Relaxed structures from a DFT study of the gas-phase reaction HN(CH3)2 + cyclo[OSiH2OSiH2OSiH2] → CH3N(CH3)SiH2OSiH2OSiH2OH; second reactant: a molecular model of a siloxane ring of three Si, surface modeled: silica

They can include metastable forms and fragments. Learned potentials proposed many of the starting structures.

A free molecule (2 C, 13 H, 1 N, 3 O and 3 Si atoms, singlet), relaxed in ωB97X-D3(BJ):
22
pbc="F F F"
C -0.908 0.466 1.584
H -0.072 1.173 1.476
H -1.827 0.977 1.253
H -1.019 0.217 2.656
N -0.669 -0.722 0.763
C -1.755 -1.696 0.848
H -2.696 -1.246 0.492
H -1.534 -2.564 0.208
H -1.918 -2.056 1.882
Si 0.952 -1.348 0.74
H 0.953 -2.47 -0.23
H 1.39 -1.818 2.08
O 1.973 -0.156 0.302
Si 2.453 0.734 -0.988
H 3.717 1.402 -0.619
H 2.629 -0.174 -2.147
O 1.355 1.889 -1.331
Si -0.197 1.888 -1.885
H -0.216 2.317 -3.301
H -0.938 2.849 -1.028
O -0.837 0.389 -1.821
H -0.836 -0.048 -0.937

The reactants' complex (2 C, 13 H, 1 N, 3 O and 3 Si atoms, singlet), relaxed in ωB97X-D3(BJ):
22
pbc="F F F"
C 2.106 -1.953 0.66
H 1.703 -2.672 -0.072
H 2.924 -1.397 0.181
H 2.505 -2.516 1.521
N 1.04 -1.028 1.043
H 1.419 -0.283 1.62
C -0.047 -1.694 1.763
H 0.312 -2.233 2.657
H -0.526 -2.416 1.085
H -0.795 -0.948 2.06
O -0.25 0.799 -2.184
Si -1.291 1.974 -2.576
H -2.407 1.439 -3.395
H -0.601 3.062 -3.312
O -1.923 2.603 -1.189
Si -1.594 2.176 0.354
H -2.844 1.735 1.02
H -1.016 3.336 1.076
O -0.52 0.946 0.385
Si 0.286 0.053 -0.768
H -0.216 -1.319 -1.036
H 1.736 0.335 -0.894
